Relaxed surfaces of NiPtS2Cl2 (P2/m)

Miller indices refer to the conventional cell with roughly a = 6.1 Å, b = 3.5 Å, c = 5.6 Å, beta = 90.3°. A slab's termination, or an adsorbate's site, needn't be the most stable one. Unless it was free, the lattice is the bulk crystal's, which may come from another functional.

A (001) slab (8 Cl, 4 Ni, 4 Pt and 8 S atoms), relaxed in r2SCAN+rVV10:
24
Lattice="3.5501 0 0 0 11.9044 0 0 0 22.5786" pbc="T T F"
Cl 1.775 4.938 7.083
Cl 1.775 10.89 7.083
S 0 2.017 7.196
S 0 7.97 7.196
Ni 0 0.059 8.438
Pt 1.775 3.036 8.441
Ni 0 6.012 8.438
Pt 1.775 8.988 8.441
S 0 4.057 9.679
S 0 10.009 9.679
Cl 1.775 1.124 9.792
Cl 1.775 7.076 9.792
Cl 1.775 5.003 12.786
Cl 1.775 10.955 12.786
S 0 2.07 12.9
S 0 8.022 12.9
Ni 0 0.116 14.141
Pt 1.775 3.091 14.138
Ni 0 6.068 14.141
Pt 1.775 9.043 14.138
S 0 4.11 15.382
S 0 10.062 15.382
Cl 1.775 1.189 15.495
Cl 1.775 7.141 15.495
